Relaxed crystal structures

Dy2CrSbO7 (Imma), relaxed in r2SCAN+U:
{"group": "Imma", "cell": {"a": 7.177, "b": 7.246, "c": 10.145}, "sites": [["Dy", "4a", 0, 0, 0], ["Dy", "4c", 0.25, 0.25, 0.25], ["Cr", "4d", 0.25, 0.25, 0.75], ["Sb", "4b", 0, 0, 0.5], ["O", "4e", 0, 0.25, 0.1273], ["O", "4e", 0, 0.25, 0.4191], ["O", "4e", 0, 0.25, 0.8388], ["O", "16j", 0.2043, 0.0383, 0.6261]]}

Ag2Cr2O7 (P-1), relaxed in r2SCAN+U:
{"group": "P-1", "cell": {"a": 6.941, "b": 7.139, "c": 6.74, "alpha": 95.59, "beta": 66.86, "gamma": 93.19}, "sites": [["Ag", "2i", 0.3763, 0.7481, 0.7927], ["Ag", "2i", 0.9647, 0.643, 0.267], ["Cr", "2i", 0.5097, 0.2577, 0.7493], ["Cr", "2i", 0.1401, 0.1572, 0.1772], ["O", "2i", 0.6334, 0.1534, 0.5157], ["O", "2i", 0.3634, 0.4207, 0.7312], ["O", "2i", 0.6712, 0.3414, 0.861], ["O", "2i", 0.3413, 0.0925, 0.921], ["O", "2i", 1.0153, 0.9667, 0.2603], ["O", "2i", 0.9897, 0.3112, 0.1453], ["O", "2i", 0.2523, 0.2491, 0.3362]]}

AgCrO2 (R-3m), relaxed in r2SCAN+U:
{"group": "R-3m", "cell": {"a": 2.998, "c": 18.535}, "sites": [["Ag", "3a", 0, 0, 0], ["Cr", "3b", 0, 0, 0.5], ["O", "6c", 0, 0, 0.1131]]}

LiAgCr2O4 (P-3m1), relaxed in r2SCAN+U:
{"group": "P-3m1", "cell": {"a": 2.941, "c": 11.012}, "sites": [["Ag", "1a", 0, 0, 0], ["Li", "1b", 0, 0, 0.5], ["Cr", "2d", "1/3", "2/3", 0.2835], ["O", "2c", 0, 0, 0.1909], ["O", "2d", "2/3", "1/3", 0.3812]]}

Li2Ag2Cr5O10 (P-3m1), relaxed in r2SCAN+U:
{"group": "P-3m1", "cell": {"a": 2.949, "c": 26.42}, "sites": [["Cr", "1a", 0, 0, 0], ["O", "2d", "1/3", "2/3", 0.0383], ["Ag", "2d", "1/3", "2/3", 0.1179], ["O", "2d", "1/3", "2/3", 0.1975], ["Cr", "2d", "2/3", "1/3", 0.2356], ["O", "2c", 0, 0, 0.276], ["Li", "2d", "1/3", "2/3", 0.3256], ["O", "2d", "2/3", "1/3", 0.3748], ["Cr", "2c", 0, 0, 0.4168], ["O", "2d", "1/3", "2/3", 0.4489]]}

Cs2Ag2Cr3O11 (P1), relaxed in r2SCAN+U:
{"group": "P1", "cell": {"a": 7.84, "b": 6.846, "c": 10.177, "alpha": 84.53, "beta": 101.63, "gamma": 135.38}, "sites": [["Cs", "1a", 0.414, 0.763, 0.1224], ["Cs", "1a", 0.7846, 0.1677, 0.7453], ["Ag", "1a", 0.5966, 0.3974, 0.3804], ["Ag", "1a", 0.3892, 0.3722, 0.6057], ["Cr", "1a", 0.0194, -0.0029, 0.142], ["Cr", "1a", 1.0746, 0.881, 0.8572], ["Cr", "1a", 0.2076, -0.2587, 0.4911], ["O", "1a", 0.089, -0.1147, 0.0339], ["O", "1a", 0.2675, 0.2458, 0.249], ["O", "1a", 0.9267, 0.1237, 0.0518], ["O", "1a", 0.8013, 0.7403, 0.2173], ["O", "1a", 0.2206, 0.8044, 0.8379], ["O", "1a", 0.7904, 0.6466, 0.7803], ["O", "1a", 0.2062, 0.1829, 0.8042], ["O", "1a", 0.9145, 0.5156, 0.506], ["O", "1a", 0.3359, 0.6389, 0.5722], ["O", "1a", 0.3661, 0.0545, 0.5595], ["O", "1a", 0.2277, 0.7709, 0.3344]]}

K2Ag2Cr3O11 (P1), no spin, relaxed in r2SCAN+U:
{"group": "P1", "cell": {"a": 5.481, "b": 6.017, "c": 12.144, "alpha": 119.04, "beta": 75.07, "gamma": 122.59}, "sites": [["K", "1a", 0.414, 0.763, 0.1224], ["K", "1a", 0.8674, 0.2312, 0.7606], ["Ag", "1a", 0.8494, 0.7271, 0.3786], ["Ag", "1a", 0.2635, 0.6055, 0.5596], ["Cr", "1a", 0.1232, 0.2025, 0.214], ["Cr", "1a", 1.1235, 0.981, 0.9274], ["Cr", "1a", 0.537, 0.2102, 0.5067], ["O", "1a", 0.3106, 0.1319, 0.0674], ["O", "1a", 0.3623, 0.4362, 0.3255], ["O", "1a", 0.9328, 0.3286, 0.2088], ["O", "1a", 0.9174, 0.8955, 0.2251], ["O", "1a", 0.2999, 0.8628, 0.8058], ["O", "1a", 0.8093, 0.7134, 0.9292], ["O", "1a", 0.0958, 0.2333, 0.9271], ["O", "1a", 0.8376, 0.4958, 0.4939], ["O", "1a", 0.6243, 1.0318, 0.5462], ["O", "1a", 0.3294, 0.3281, 0.6143], ["O", "1a", 0.3587, 0.9899, 0.3741]]}

Ag2Cr3O10 (P1), relaxed in r2SCAN+U:
{"group": "P1", "cell": {"a": 5.168, "b": 5.66, "c": 8.751, "alpha": 104.08, "beta": 105.25, "gamma": 101.12}, "sites": [["Ag", "1a", 0.104, 0.91, 0.425], ["Ag", "1a", 1.3043, 0.4588, 0.6551], ["Cr", "1a", 0.1539, -0.1251, 0.0224], ["Cr", "1a", 0.6453, 0.3262, 0.329], ["Cr", "1a", 0.7457, 0.0649, 0.7539], ["O", "1a", 0.435, 0.1372, 0.1226], ["O", "1a", 0.8695, -0.0301, 0.9334], ["O", "1a", 1.0906, 0.7498, 0.1574], ["O", "1a", 0.2303, 0.6826, 0.8873], ["O", "1a", -0.0507, 0.2751, 0.3701], ["O", "1a", 0.9903, 1.1022, 0.6706], ["O", "1a", 0.6771, 0.6205, 0.3474], ["O", "1a", 0.665, 0.3228, 0.8133], ["O", "1a", 0.494, 0.2418, 0.4554], ["O", "1a", 0.4689, 0.841, 0.6264]]}

Na3AgCrO5 (P21/m), relaxed in r2SCAN+U:
{"group": "P2_1/m", "cell": {"a": 5.64, "b": 6.476, "c": 8.92, "beta": 107.31}, "sites": [["Ag", "2a", 0, 0, 0], ["Na", "2e", 0.4803, 0.25, 0.0736], ["Na", "4f", 0.1039, 0.0173, 0.3389], ["Cr", "2e", 0.6358, 0.75, 0.3033], ["O", "2e", 0.1144, 0.25, 0.147], ["O", "2e", 0.3853, 0.75, 0.3601], ["O", "4f", 0.6465, 0.5468, 0.1968], ["O", "2e", 0.8899, 0.75, 0.458]]}

K3AgCrO5 (Cmcm), relaxed in r2SCAN+U:
{"group": "Cmcm", "cell": {"a": 5.775, "b": 18.21, "c": 7.189}, "sites": [["K", "4c", 0, 0.469, 0.25], ["K", "8f", 0, 0.1721, 0.5248], ["Ag", "4a", 0, 0, 0], ["Cr", "4c", 0, 0.6641, 0.25], ["O", "4c", 0, 0.9451, 0.25], ["O", "8f", 0, 0.3874, 0.5635], ["O", "8g", 0.2279, 0.7186, 0.25]]}

Ag2Cr4O13 (P1), relaxed in r2SCAN+U:
{"group": "P1", "cell": {"a": 5.132, "b": 5.636, "c": 11.049, "alpha": 69.13, "beta": 96, "gamma": 101.52}, "sites": [["Ag", "1a", 0.486, 0.811, 0.412], ["Ag", "1a", 0.4023, 0.1816, 0.5841], ["Cr", "1a", 0.6001, 0.2547, 0.0996], ["Cr", "1a", 0.279, 0.7478, 0.8966], ["Cr", "1a", -0.0916, 0.4245, 0.3346], ["Cr", "1a", 0.9797, 0.5682, 0.6616], ["O", "1a", 0.1639, -0.1077, -0.0297], ["O", "1a", 0.7086, 0.1244, 0.0166], ["O", "1a", 0.4356, 0.5033, 1.004], ["O", "1a", -0.1342, 0.3713, 0.1841], ["O", "1a", 1.0207, 0.6226, 0.8118], ["O", "1a", 0.4055, 1.044, 0.2048], ["O", "1a", 0.4812, -0.0522, 0.7918], ["O", "1a", 0.2181, 0.4365, 0.3865], ["O", "1a", 0.6703, 0.5562, 0.6091], ["O", "1a", -0.1886, 0.686, 0.3196], ["O", "1a", 1.0768, 0.3067, 0.6768], ["O", "1a", 0.7203, 0.1815, 0.4357], ["O", "1a", 0.1681, 0.8111, 0.5607]]}

KAgCrO4 (P-3m1), relaxed in r2SCAN+U:
{"group": "P-3m1", "cell": {"a": 5.717, "c": 7.338}, "sites": [["Ag", "1a", 0, 0, 0], ["Ag", "1b", 0, 0, 0.5], ["K", "2d", "1/3", "2/3", 0.8558], ["Cr", "2d", "1/3", "2/3", 0.3002], ["O", "2d", "1/3", "2/3", 0.5188], ["O", "6i", 0.1763, 0.8237, 0.2208]]}

KAgCrO4 (Cmcm), no spin, relaxed in r2SCAN+U:
{"group": "Cmcm", "cell": {"a": 5.903, "b": 9.523, "c": 7.642}, "sites": [["K", "4c", 0, 0.3198, 0.25], ["Ag", "4a", 0, 0, 0], ["Cr", "4c", 0, 0.6699, 0.25], ["O", "8f", 0, 0.2273, 0.5771], ["O", "8g", 0.2287, 0.5695, 0.25]]}

KAgCrO4 (P1), no spin, relaxed in r2SCAN+U:
{"group": "P1", "cell": {"a": 5.865, "b": 5.757, "c": 12.464, "alpha": 106.6, "beta": 89.94, "gamma": 120.44}, "sites": [["K", "1a", 0, 0, 0], ["K", "1a", 0.4339, 0.8506, 0.2111], ["K", "1a", 0.6295, 0.1733, 0.8034], ["Ag", "1a", 0.1703, 0.2871, 0.325], ["Ag", "1a", 0.9317, 0.7346, 0.6911], ["Ag", "1a", 0.8204, 0.6484, 0.4357], ["Cr", "1a", 0.7602, 0.4882, 0.1635], ["Cr", "1a", 0.3257, 0.551, 0.8604], ["Cr", "1a", 0.4711, 0.0234, 0.5009], ["O", "1a", 0.8097, 0.3669, 0.0371], ["O", "1a", 0.4403, 0.6505, 0.9945], ["O", "1a", 0.9082, 0.4252, 0.2571], ["O", "1a", 0.4382, 0.3303, 0.1693], ["O", "1a", 0.8957, 0.8364, 0.1988], ["O", "1a", 0.1579, 0.7, 0.8424], ["O", "1a", 0.5864, 0.657, 0.7941], ["O", "1a", 0.1268, 0.2002, 0.812], ["O", "1a", 0.5163, 0.7727, 0.4167], ["O", "1a", 0.734, 0.2493, 0.6], ["O", "1a", 0.2023, 0.8718, 0.5598], ["O", "1a", 0.43, 0.1932, 0.4224]]}

RbAgCrO4 (P1), relaxed in r2SCAN:
{"group": "P1", "cell": {"a": 6.029, "b": 5.869, "c": 12.743, "alpha": 106.38, "beta": 90.88, "gamma": 120.96}, "sites": [["Rb", "1a", 0, 0, 0], ["Rb", "1a", 0.4265, 0.8577, 0.2072], ["Rb", "1a", 0.6125, 0.1646, 0.8024], ["Ag", "1a", 0.1714, 0.3069, 0.3264], ["Ag", "1a", 0.9195, 0.7277, 0.6894], ["Ag", "1a", 0.8013, 0.6699, 0.4454], ["Cr", "1a", 0.7647, 0.5127, 0.1783], ["Cr", "1a", 0.3075, 0.5289, 0.8513], ["Cr", "1a", 0.4559, 0.0315, 0.5007], ["O", "1a", 0.8118, 0.3836, 0.0564], ["O", "1a", 0.4169, 0.6147, 0.9829], ["O", "1a", 0.9063, 0.4581, 0.2742], ["O", "1a", 0.4481, 0.3576, 0.1803], ["O", "1a", 0.8996, 0.8557, 0.2082], ["O", "1a", 0.1479, 0.6803, 0.8364], ["O", "1a", 0.5643, 0.6404, 0.7901], ["O", "1a", 0.1066, 0.1816, 0.7993], ["O", "1a", 0.5008, 0.7826, 0.4225], ["O", "1a", 0.7172, 0.2617, 0.5985], ["O", "1a", 0.1939, 0.8838, 0.5575], ["O", "1a", 0.4171, 0.1946, 0.4223]]}

CsAgCrO4 (P1), relaxed in r2SCAN:
{"group": "P1", "cell": {"a": 6.192, "b": 5.981, "c": 14.109, "alpha": 107.72, "beta": 93.55, "gamma": 120.71}, "sites": [["Cs", "1a", 0, 0, 0], ["Cs", "1a", 0.4554, 0.9112, 0.2001], ["Cs", "1a", 0.5263, 0.0611, 0.7407], ["Ag", "1a", 0.2208, 0.3799, 0.3148], ["Ag", "1a", 0.8619, 0.7093, 0.7063], ["Ag", "1a", 0.8259, 0.7289, 0.4297], ["Cr", "1a", 0.802, 0.578, 0.1887], ["Cr", "1a", 0.2685, 0.5032, 0.8488], ["Cr", "1a", 0.4938, 0.1041, 0.483], ["O", "1a", 0.829, 0.4284, 0.0774], ["O", "1a", 0.3774, 0.6161, 0.9726], ["O", "1a", 0.948, 0.5365, 0.2788], ["O", "1a", 0.4923, 0.4301, 0.1875], ["O", "1a", 0.9401, 0.9189, 0.2143], ["O", "1a", 0.1096, 0.6394, 0.8241], ["O", "1a", 0.5184, 0.6012, 0.798], ["O", "1a", 0.0686, 0.1523, 0.8009], ["O", "1a", 0.5338, 0.8536, 0.413], ["O", "1a", 0.7471, 0.3252, 0.5846], ["O", "1a", 0.2315, 0.9613, 0.5238], ["O", "1a", 0.474, 0.2766, 0.4146]]}

K2Ag4Cr3O12 (P1), no spin, relaxed in r2SCAN+U:
{"group": "P1", "cell": {"a": 5.869, "b": 5.616, "c": 12.23, "alpha": 105.42, "beta": 89.92, "gamma": 120.19}, "sites": [["K", "1a", 0, 0, 0], ["K", "1a", 0.4134, 0.8389, 0.2219], ["Ag", "1a", 0.6409, 0.1955, 0.8212], ["Ag", "1a", 0.1402, 0.2602, 0.3338], ["Ag", "1a", 0.9053, 0.7303, 0.7005], ["Ag", "1a", 0.7904, 0.6096, 0.4323], ["Cr", "1a", 0.7354, 0.4684, 0.1605], ["Cr", "1a", 0.313, 0.5512, 0.8622], ["Cr", "1a", 0.4347, -0.0111, 0.5134], ["O", "1a", 0.7694, 0.3452, 0.029], ["O", "1a", 0.3746, 0.6299, 1.0002], ["O", "1a", 0.8895, 0.3975, 0.2511], ["O", "1a", 0.419, 0.3157, 0.175], ["O", "1a", 0.8731, 0.8224, 0.1957], ["O", "1a", 0.2525, 0.7866, 0.8309], ["O", "1a", 0.5826, 0.5728, 0.8095], ["O", "1a", 0.049, 0.2187, 0.8102], ["O", "1a", 0.4948, 0.7513, 0.4251], ["O", "1a", 0.6769, 0.2002, 0.6211], ["O", "1a", 0.1508, 0.8115, 0.5612], ["O", "1a", 0.4045, 0.1804, 0.4375]]}

K2Ag4Cr3O12 (P1), relaxed in r2SCAN:
{"group": "P1", "cell": {"a": 5.867, "b": 5.618, "c": 12.231, "alpha": 105.44, "beta": 89.87, "gamma": 120.2}, "sites": [["K", "1a", 0, 0, 0], ["K", "1a", 0.4146, 0.8386, 0.2219], ["Ag", "1a", 0.6412, 0.1952, 0.8205], ["Ag", "1a", 0.1417, 0.2602, 0.3338], ["Ag", "1a", 0.9064, 0.731, 0.7004], ["Ag", "1a", 0.7934, 0.6113, 0.4304], ["Cr", "1a", 0.7364, 0.4685, 0.1599], ["Cr", "1a", 0.3143, 0.5523, 0.8622], ["Cr", "1a", 0.4362, 0.9905, 0.5132], ["O", "1a", 0.7705, 0.3478, 0.0283], ["O", "1a", 0.3772, 0.6324, 0.0002], ["O", "1a", 0.8906, 0.3956, 0.2496], ["O", "1a", 0.42, 0.3154, 0.1747], ["O", "1a", 0.8745, 0.8226, 0.1964], ["O", "1a", 0.2533, 0.787, 0.8307], ["O", "1a", 0.5835, 0.5729, 0.809], ["O", "1a", 0.0503, 0.22, 0.8108], ["O", "1a", 0.4922, 0.7481, 0.4259], ["O", "1a", 0.6792, 0.2009, 0.6205], ["O", "1a", 0.1514, 0.8195, 0.5616], ["O", "1a", 0.4101, 0.1817, 0.4361]]}

K2Ag4Cr3O12 (P1), relaxed in r2SCAN+U:
{"group": "P1", "cell": {"a": 5.867, "b": 5.62, "c": 12.235, "alpha": 105.49, "beta": 89.86, "gamma": 120.21}, "sites": [["K", "1a", 0, 0, 0], ["K", "1a", 0.4149, 0.8388, 0.222], ["Ag", "1a", 0.6413, 0.1952, 0.8205], ["Ag", "1a", 0.1424, 0.2604, 0.3335], ["Ag", "1a", 0.9067, 0.7309, 0.7006], ["Ag", "1a", 0.7934, 0.6108, 0.4305], ["Cr", "1a", 0.7367, 0.4686, 0.1599], ["Cr", "1a", 0.3146, 0.5523, 0.8623], ["Cr", "1a", 0.4365, 0.9906, 0.5133], ["O", "1a", 0.7708, 0.3478, 0.0282], ["O", "1a", 0.3778, 0.633, 0.0003], ["O", "1a", 0.8907, 0.3958, 0.2495], ["O", "1a", 0.4202, 0.3156, 0.1745], ["O", "1a", 0.8748, 0.8228, 0.1963], ["O", "1a", 0.2537, 0.7869, 0.8307], ["O", "1a", 0.5837, 0.5729, 0.8091], ["O", "1a", 0.0505, 0.2199, 0.811], ["O", "1a", 0.4925, 0.7481, 0.426], ["O", "1a", 0.6796, 0.2014, 0.6206], ["O", "1a", 0.1516, 0.8198, 0.5616], ["O", "1a", 0.4102, 0.1813, 0.4361]]}

K2Ag4Cr3O12 (P1), relaxed in PBEsol:
{"group": "P1", "cell": {"a": 5.84, "b": 5.601, "c": 12.136, "alpha": 105.21, "beta": 89.91, "gamma": 120.03}, "sites": [["K", "1a", 0, 0, 0], ["K", "1a", 0.404, 0.8359, 0.2266], ["Ag", "1a", 0.638, 0.1935, 0.8264], ["Ag", "1a", 0.1242, 0.249, 0.331], ["Ag", "1a", 0.8826, 0.7134, 0.7041], ["Ag", "1a", 0.7572, 0.6006, 0.4328], ["Cr", "1a", 0.723, 0.4651, 0.1643], ["Cr", "1a", 0.3031, 0.5502, 0.8637], ["Cr", "1a", 0.3981, 0.9768, 0.5167], ["O", "1a", 0.7566, 0.3307, 0.033], ["O", "1a", 0.3478, 0.6308, 0.0033], ["O", "1a", 0.8727, 0.3961, 0.2595], ["O", "1a", 0.4039, 0.3175, 0.1775], ["O", "1a", 0.8639, 0.8201, 0.1952], ["O", "1a", 0.2505, 0.7862, 0.8258], ["O", "1a", 0.5819, 0.5694, 0.8181], ["O", "1a", 0.0383, 0.2176, 0.8101], ["O", "1a", 0.4515, 0.7268, 0.4319], ["O", "1a", 0.6391, 0.1856, 0.626], ["O", "1a", 0.1074, 0.8162, 0.5646], ["O", "1a", 0.3834, 0.1707, 0.4362]]}

K2Ag4Cr3O12 (Cmcm), relaxed in r2SCAN+U:
{"group": "Cmcm", "cell": {"a": 5.9, "b": 9.445, "c": 22.258}, "sites": [["Ag", "4a", 0, 0, 0], ["Ag", "8f", 0, -0.0179, 0.171], ["Ag", "4c", 0, 0.2877, 0.25], ["K", "8f", 0, 0.6781, 0.0767], ["Cr", "8f", 0, 0.3291, 0.0917], ["Cr", "4c", 0, 0.6374, 0.25], ["O", "8f", 0, 0.2175, 0.0344], ["O", "8f", 0, 0.2338, 0.1537], ["O", "16h", 0.2292, 0.4292, 0.0883], ["O", "8f", 0, 0.7395, 0.1906], ["O", "8g", 0.2295, 0.5342, 0.25]]}

K2Ag4Cr3O12 (C2/m), relaxed in r2SCAN+U:
{"group": "C2/m", "cell": {"a": 9.463, "b": 5.907, "c": 22.26, "beta": 90.53}, "sites": [["Ag", "2a", 0, 0, 0], ["Ag", "2c", 0, 0, 0.5], ["Ag", "4i", -0.0006, 0, 0.172], ["Ag", "4i", 0.9878, 0, 0.3427], ["Ag", "4i", 0.2954, 0, 0.4173], ["K", "4i", 0.3174, 0, 0.0903], ["K", "4i", 0.6803, 0, 0.2537], ["Cr", "4i", 0.6684, 0, 0.0835], ["Cr", "4i", 0.3316, 0, 0.261], ["Cr", "4i", 0.6435, 0, 0.4243], ["O", "4i", 0.7677, 0, 0.0235], ["O", "4i", 0.7755, 0, 0.1423], ["O", "8j", 0.5676, 0.2286, 0.0846], ["O", "4i", 0.2222, 0, 0.2029], ["O", "4i", 0.2338, 0, 0.3221], ["O", "8j", 0.4317, 0.2291, 0.2591], ["O", "4i", 0.7516, 0, 0.3671], ["O", "4i", 0.7402, 0, 0.4863], ["O", "8j", 0.541, 0.2287, 0.4217]]}

K2Ag4Cr3O12 (P1), relaxed in r2SCAN+U:
{"group": "P1", "cell": {"a": 5.661, "b": 5.728, "c": 12.029, "alpha": 106.66, "beta": 86.17, "gamma": 120.47}, "sites": [["K", "1a", 0, 0, 0], ["K", "1a", 0.3859, 0.8141, 0.2163], ["Ag", "1a", 0.619, 0.1782, 0.826], ["Ag", "1a", 0.0706, 0.2122, 0.3488], ["Ag", "1a", 0.9327, 0.7128, 0.6878], ["Ag", "1a", 0.7637, 0.5788, 0.44], ["Cr", "1a", 0.7003, 0.4316, 0.161], ["Cr", "1a", 0.3163, 0.5294, 0.8543], ["Cr", "1a", 0.4651, 0.9962, 0.5099], ["O", "1a", 0.6928, 0.2626, 0.0252], ["O", "1a", 0.4, 0.6093, -0.0078], ["O", "1a", 0.8633, 0.3638, 0.247], ["O", "1a", 0.3845, 0.322, 0.1981], ["O", "1a", 0.8667, 0.7746, 0.181], ["O", "1a", 0.0619, 0.5843, 0.8382], ["O", "1a", 0.5874, 0.735, 0.7942], ["O", "1a", 0.2155, 0.1893, 0.7956], ["O", "1a", 0.6605, 0.8973, 0.4236], ["O", "1a", 0.6401, 0.2085, 0.6347], ["O", "1a", 0.1823, 0.7088, 0.5269], ["O", "1a", 0.3736, 0.1609, 0.4435]]}
